Relaxed surfaces of WO4F8NaVRb4 (Pmm2)

Miller indices refer to the conventional cell with roughly a = 5.9 Å, b = 8.4 Å, c = 6.0 Å. A slab's termination, or an adsorbate's site, needn't be the most stable one. Unless it was free, the lattice is the bulk crystal's, which may come from another functional.

A (110) slab (48 F, 6 Na, 24 O, 24 Rb, 6 V and 6 W atoms), relaxed in r2SCAN+rVV10 with the first 40 atoms held:
114
Lattice="10.3085 0 0 0 12.0675 0 0 0 30.457" pbc="T T F"
Na 3.446 5.978 12.802
Na 3.446 12.012 12.802
Rb 5.14 3.091 13.995
Rb 0.039 5.841 14.032
Rb 5.14 9.124 13.995
Rb 0.039 11.875 14.032
O 7.668 1.304 14.126
F 2.517 4.372 14.122
F 5.308 5.999 14.113
O 7.668 7.338 14.126
F 2.517 10.406 14.122
F 5.308 12.033 14.113
O 2.485 1.667 14.168
F 0.252 3.055 14.182
F 7.617 4.674 14.199
O 2.485 7.701 14.168
F 0.252 9.089 14.182
F 7.617 10.708 14.199
W 6.892 0.214 15.228
V 1.738 2.698 15.228
W 6.892 6.248 15.228
V 1.738 8.732 15.228
O 6.117 1.304 16.331
O 0.992 1.667 16.289
F 3.224 3.055 16.275
F 0.959 4.372 16.335
F 6.167 4.674 16.258
F 8.477 5.999 16.344
O 6.117 7.338 16.331
O 0.992 7.701 16.289
F 3.224 9.089 16.275
F 0.959 10.406 16.335
F 6.167 10.708 16.258
F 8.477 12.033 16.344
Rb 3.438 5.841 16.425
Rb 3.438 11.875 16.425
Rb 8.645 3.091 16.462
Rb 8.645 9.124 16.462
Na 0.03 5.978 17.655
Na 0.03 12.012 17.655
Na 6.786 5.996 8.222
F 8.79 5.891 9.042
O 0.855 7.252 9.095
Rb 3.701 11.831 9.133
O 0.99 1.24 9.184
Rb 3.495 5.825 9.227
F 8.874 12.035 9.183
F 5.976 4.405 9.305
F 0.772 4.562 9.335
O 5.923 7.654 9.339
F 0.817 10.597 9.341
O 5.905 1.717 9.404
Rb 8.48 2.963 9.44
F 3.644 3.094 9.376
F 3.651 9.031 9.358
Rb 8.488 9.254 9.376
F 5.934 10.292 9.448
W 0.038 6.202 10.202
W 0.147 0.174 10.255
V 5.118 2.72 10.423
V 5.155 8.704 10.386
O 9.509 7.33 11.226
F 9.565 4.706 11.334
O 9.714 1.289 11.373
F 1.569 6.019 11.402
O 4.392 7.676 11.447
F 9.656 10.729 11.386
F 1.701 11.958 11.413
O 4.378 1.677 11.48
F 6.606 3.099 11.501
F 4.365 4.423 11.494
F 6.633 8.985 11.505
F 4.375 10.363 11.525
Rb 6.902 11.879 11.527
Rb 1.753 3.071 11.638
Rb 6.89 5.879 11.64
Rb 1.766 9.096 11.629
Rb 1.71 3.062 18.828
Rb 1.723 9.105 18.819
Rb 6.895 11.913 18.817
F 9.41 4.33 18.931
Rb 6.883 5.845 18.93
O 9.393 1.642 19.01
F 7.151 2.952 18.952
F 1.775 5.924 19.044
O 9.407 7.71 18.977
F 7.179 9.132 18.956
F 9.42 10.456 18.963
F 4.129 4.696 19.071
O 4.071 7.323 19.084
F 4.22 10.739 19.123
F 1.907 12.053 19.055
O 4.276 1.296 19.231
V 8.667 8.753 20.034
V 8.63 2.67 20.071
W 3.33 6.207 20.202
W 3.439 0.168 20.255
F 7.851 4.258 21.009
Rb 5.304 8.996 21.017
O 7.862 1.62 21.118
F 10.134 2.997 21.099
Rb 5.297 3.22 21.081
F 2.659 4.564 21.116
O 7.88 7.751 21.053
F 10.141 9.128 21.081
F 2.705 10.595 21.122
F 7.809 10.438 21.152
Rb 10.29 11.859 21.23
Rb 10.084 5.798 21.324
F 4.911 6.001 21.274
O 2.487 7.274 21.273
O 2.621 1.218 21.362
F 4.994 11.925 21.415
Na 6.999 12.03 22.235

A (110) slab (24 F, 3 Na, 12 O, 12 Rb, 3 V and 3 W atoms), relaxed in r2SCAN+rVV10 with the first 19 atoms held:
57
Lattice="6.0337 0 0 0 10.3085 0 0 0 29.2644" pbc="T T F"
Rb 0.193 0.039 12.839
Rb 2.943 5.14 12.802
F 1.661 2.517 12.929
F 0.034 5.308 12.921
O 4.729 7.668 12.934
F 2.979 0.252 12.99
O 4.366 2.485 12.976
F 1.36 7.617 13.006
V 3.336 1.738 14.036
W 5.82 6.892 14.036
F 1.661 0.959 15.142
O 4.366 0.992 15.096
F 2.979 3.224 15.082
O 4.729 6.117 15.138
F 1.36 6.167 15.066
Rb 0.193 3.438 15.232
F 0.034 8.477 15.151
Rb 2.943 8.645 15.269
Na 0.055 0.03 16.462
Rb 0.281 3.698 7.912
O 4.803 0.933 8.036
F 0.103 8.832 8.021
Rb 2.979 8.468 8.142
F 1.474 0.82 8.19
F 3.062 3.678 8.246
F 1.819 5.944 8.326
O 4.459 5.94 8.297
W 5.887 0.086 9.085
V 3.392 5.188 9.27
F 1.383 9.651 10.241
O 4.788 9.661 10.227
F 0.109 1.649 10.27
Rb 2.998 1.798 10.321
Rb 0.227 6.909 10.285
F 1.676 4.387 10.433
O 4.376 4.415 10.392
F 3.071 6.668 10.417
Na 0.062 3.455 11.523
Rb 2.962 1.768 17.488
Rb 0.16 6.856 17.542
F 0.034 1.842 17.944
F 2.969 7.202 17.901
F 1.675 9.419 17.923
F 1.315 4.197 17.991
O 4.396 9.418 17.952
O 4.731 4.213 18.06
V 3.317 8.693 18.956
W 5.855 3.385 19.093
Rb 2.928 5.274 19.846
F 1.466 2.718 20.012
O 4.297 7.883 20.047
F 2.966 10.157 20.025
F 1.616 7.815 20.087
Rb 0.221 10.283 20.115
O 4.807 2.608 20.232
F 0.083 4.98 20.241
Na 5.999 6.985 21.025

A (011) slab (48 F, 6 Na, 24 O, 24 Rb, 6 V and 6 W atoms), relaxed in r2SCAN+rVV10 with the first 40 atoms held:
114
Lattice="10.3662 0 0 0 11.8684 0 0 0 30.6189" pbc="T T F"
Na 3.459 0 12.856
Na 3.459 5.934 12.856
Rb 6.825 0 13.999
Rb 6.825 5.934 13.999
F 1.595 0 14.165
O 9.607 1.348 14.204
F 4.394 1.614 14.162
Rb 1.849 2.967 14.178
F 6.639 2.967 14.176
F 4.394 4.32 14.162
O 9.607 4.586 14.204
F 1.595 5.934 14.165
O 9.607 7.282 14.204
F 4.394 7.548 14.162
Rb 1.849 8.901 14.178
F 6.639 8.901 14.176
F 4.394 10.254 14.162
O 9.607 10.52 14.204
W 10.242 0 15.091
W 10.242 5.934 15.091
V 5.369 2.967 15.524
V 5.369 8.901 15.524
F 3.683 2.967 16.291
F 3.683 8.901 16.291
Rb 3.456 0 16.41
F 8.811 0 16.42
F 0.791 1.259 16.37
O 5.969 1.671 16.362
O 5.969 4.264 16.362
F 0.791 4.675 16.37
Rb 3.456 5.934 16.41
F 8.811 5.934 16.42
F 0.791 7.194 16.37
O 5.969 7.605 16.362
O 5.969 10.198 16.362
F 0.791 10.609 16.37
Rb 8.741 2.967 16.665
Rb 8.741 8.901 16.665
Na 6.971 0 17.763
Na 6.971 5.934 17.763
Na 0.029 0 8.205
Rb 3.024 5.934 9.033
F 8.418 0 9.116
Rb 3.243 0 9.213
O 6.038 1.353 9.219
F 8.317 5.934 9.216
O 6.038 10.515 9.219
F 0.811 1.568 9.341
F 3.109 2.937 9.306
O 5.925 4.578 9.255
O 5.925 7.291 9.255
F 3.109 8.931 9.306
F 0.811 10.301 9.341
Rb 8.767 3.067 9.493
F 0.869 4.208 9.466
F 0.869 7.66 9.466
Rb 8.767 8.801 9.493
W 6.704 0 10.068
W 6.605 5.934 10.087
V 1.875 2.981 10.676
V 1.875 8.887 10.676
F 5.312 0 11.447
F 7.644 1.252 11.355
F 7.535 4.677 11.407
F 7.535 7.192 11.407
F 7.644 10.617 11.355
O 2.47 1.641 11.476
O 2.511 4.247 11.529
F 5.238 5.934 11.494
Rb 10.247 5.934 11.456
O 2.511 7.622 11.529
O 2.47 10.227 11.476
Rb 10.299 0 11.562
F 0.219 2.929 11.564
F 0.219 8.94 11.564
Rb 5.217 2.968 11.732
Rb 5.217 8.901 11.732
Rb 10.343 5.934 18.836
Rb 0.007 0 18.926
Rb 5.361 2.972 19.033
Rb 5.361 8.896 19.033
F 5.205 0 19.121
F 7.897 1.64 19.077
F 10.14 2.998 19.087
F 7.878 4.351 19.077
F 5.044 5.934 19.107
F 7.878 7.517 19.077
F 10.14 8.871 19.087
F 7.897 10.229 19.077
O 2.854 1.342 19.162
O 2.854 10.526 19.162
O 2.686 4.595 19.298
O 2.686 7.274 19.298
W 3.495 0 20.068
W 3.395 5.934 20.147
V 8.841 2.971 20.434
V 8.841 8.898 20.434
O 9.464 1.689 21.219
F 7.154 2.984 21.197
F 7.154 8.884 21.197
O 9.464 10.179 21.219
F 4.436 1.282 21.295
Rb 1.798 2.833 21.311
O 9.478 4.272 21.277
F 4.372 4.658 21.345
Rb 6.966 5.934 21.283
F 4.372 7.211 21.345
O 9.478 7.596 21.277
Rb 1.798 9.036 21.311
F 4.436 10.586 21.295
F 2.095 0 21.386
Rb 7.086 0 21.397
F 2.033 5.934 21.573
Na 10.359 5.934 22.338

A (111) slab (24 F, 3 Na, 12 O, 12 Rb, 3 V and 3 W atoms), relaxed in r2SCAN+rVV10 with the first 24 atoms held:
57
Lattice="8.4629 0 0 4.1611 9.4314 0 0 0 27.847" pbc="T T F"
F 4.185 3.619 11.57
Rb 10.42 8.488 11.563
F 8.365 4.052 11.731
Rb 6.379 8.41 11.733
F 4.247 1.067 12.334
Na 4.201 5.647 12.605
F 6.477 5.658 12.583
O 10.264 5.655 12.59
O 8.478 0.841 12.785
V 8.62 5.564 12.77
F 8.365 7.301 13.362
Rb 6.259 2.887 13.485
Rb 2.218 2.797 13.65
F 4.185 7.689 13.613
O 8.445 4.826 14.242
W 8.31 0.067 14.327
F 6.014 9.406 14.511
O 10.749 9.411 14.503
F 4.214 4.626 14.64
Rb 6.259 6.59 15.344
F 8.487 1.721 15.352
F 4.204 2.155 15.513
Rb 10.681 6.513 15.514
F 4.247 8.601 16.116
F 3.989 5.916 7.997
O 5.889 7.437 8.834
F 10.626 7.36 8.894
Na 8.386 7.627 8.879
O 4.184 2.847 9.025
V 4.265 7.313 9.118
F 12.403 9.055 9.398
Rb 10.437 4.723 9.725
F 4.209 0.163 9.825
Rb 6.359 4.652 9.881
W 4.027 1.956 10.5
O 4.174 6.636 10.613
O 2.311 1.94 10.751
F 6.011 1.957 10.794
F 8.364 6.491 10.826
F 2.333 3.771 16.344
O 6.11 3.765 16.339
Na 8.5 3.767 16.335
V 4.467 3.677 16.516
O 8.427 8.412 16.863
Rb 2.153 0.986 17.24
F 4.228 5.419 17.153
Rb 6.453 0.845 17.448
F 8.404 5.791 17.36
O 4.298 2.954 17.995
F 8.483 2.746 18.296
F 10.334 7.273 18.32
W 8.324 7.52 18.357
O 6.603 7.403 18.563
Rb 2.108 4.553 18.982
Rb 6.521 4.488 19.138
F 8.66 8.989 19.501
F 8.597 6.224 19.892

A (121) slab (32 F, 4 Na, 16 O, 16 Rb, 4 V and 4 W atoms), relaxed in r2SCAN+rVV10 with the first 30 atoms held:
76
Lattice="8.4629 0 0 -0.1408 11.9437 0 0 0 27.6031" pbc="T T F"
Rb 6.259 0.023 12.23
W 4.009 3.104 12.186
O 2.286 2.965 12.324
F 6.014 2.958 12.331
Rb 1.957 6.045 12.28
Na -0.101 8.942 12.319
F 2.175 8.959 12.302
O 5.962 8.954 12.307
Rb 6.379 5.908 12.408
V 4.318 8.811 12.449
Rb 2.077 11.839 12.367
F 4.247 1.686 13.598
O 4.144 7.644 13.612
F 4.063 10.271 13.56
F 4.185 4.348 13.681
F 8.375 7.329 13.926
F -0.116 10.559 13.922
O 0.015 1.329 13.954
F 8.365 4.708 13.971
W 8.31 0.106 15.172
Rb 1.957 8.969 15.216
Rb 6.259 3.048 15.266
Na 4.201 5.944 15.305
O 1.801 5.956 15.293
F 6.477 5.962 15.288
F 1.712 11.904 15.317
O 6.447 11.911 15.31
Rb 2.218 2.91 15.394
V 0.157 5.813 15.435
Rb 6.379 8.841 15.353
F 8.333 4.679 7.946
O 8.348 7.492 8.029
F 8.275 10.683 8.105
F 8.393 1.329 8.286
W 8.151 6.163 9.117
O 6.43 6.094 9.33
Rb 6.251 9.154 9.332
Rb 1.743 3.079 9.37
F 1.683 6.009 9.406
Rb 2.023 8.895 9.447
O 1.786 11.914 9.417
F 6.356 0.027 9.464
Rb 6.554 2.856 9.481
V 0.132 11.814 9.493
Na 4.066 11.869 9.476
F 8.333 4.747 10.609
F 8.344 7.368 10.697
O 8.329 10.655 10.677
F 0.016 1.267 10.76
F 4.179 1.619 10.926
O 4.171 4.297 10.938
F 4.062 10.275 10.934
F 4.062 7.7 10.983
O -0.019 4.66 16.618
F 8.366 7.268 16.558
F -0.058 10.666 16.633
F 0.024 1.331 16.693
F 4.262 1.741 16.879
F 4.23 4.324 16.879
F 4.134 7.473 16.922
O 4.08 10.125 17.012
Rb 2.343 0.067 18.1
Na 0.029 3.012 18.141
F 2.224 2.915 18.211
O 6.199 2.921 18.248
Rb 6.263 5.972 18.185
Rb 6.09 11.757 18.213
Rb 2.253 5.739 18.331
F 5.985 8.814 18.253
W 3.949 8.919 18.277
V 4.538 2.831 18.4
O 2.228 8.726 18.374
O 4.309 1.611 19.438
F 4.257 4.29 19.46
F 4.272 7.383 19.488
F 4.158 10.145 19.707

A (101) slab (24 F, 3 Na, 12 O, 12 Rb, 3 V and 3 W atoms), relaxed in r2SCAN+rVV10 with the first 24 atoms held:
57
Lattice="8.4292 0 0 0 8.4629 0 0 0 28.4055" pbc="T T F"
Rb 2.143 2.204 11.994
Rb 6.286 2.204 11.994
F 4.215 4.249 12.246
Rb 2.136 6.245 12.181
Rb 6.293 6.245 12.181
O 0 8.448 12.285
W 0 0.152 14.011
F 2.397 4.259 14.134
F 6.032 4.259 14.134
O 0 1.875 14.207
O 4.215 2.36 14.183
F 4.215 6.147 14.175
F 0 6.61 14.217
F 1.938 8.438 14.185
Na 4.215 8.423 14.2
F 6.492 8.438 14.185
V 4.215 4.004 14.384
O 4.215 4.178 16.032
F 0 8.377 16.012
Rb 2.143 6.365 16.225
Rb 6.286 6.365 16.225
Rb 2.136 1.943 16.412
Rb 6.293 1.943 16.412
F 4.215 8.41 16.477
O 0 3.817 7.794
Rb 2.049 1.642 8.161
Rb 6.381 1.642 8.161
F 4.215 0.079 8.327
O 0 6.103 9.3
W 0 4.394 9.441
F 1.924 4.183 9.705
F 6.505 4.183 9.705
F 4.215 2.111 9.929
F 0 2.374 9.983
F 2.371 0.008 10.137
F 6.058 0.008 10.137
Na 4.215 4.3 10.054
O 4.215 6.559 10.19
V 4.215 8.188 10.258
F 0 4.432 11.462
O 4.215 0.067 11.893
O 0 4.512 17.067
F 2.399 8.331 18.234
F 6.03 8.331 18.234
O 4.215 6.384 18.312
F 0 2.217 18.431
Na 4.215 4.123 18.366
F 4.215 1.909 18.506
V 4.215 8.006 18.523
W 0 4.288 18.794
F 1.928 3.986 18.888
F 6.501 3.986 18.888
O 0 5.894 19.392
O 4.215 8.246 20.143
Rb 1.997 1.478 20.275
Rb 6.432 1.478 20.275
F 0 3.424 20.631
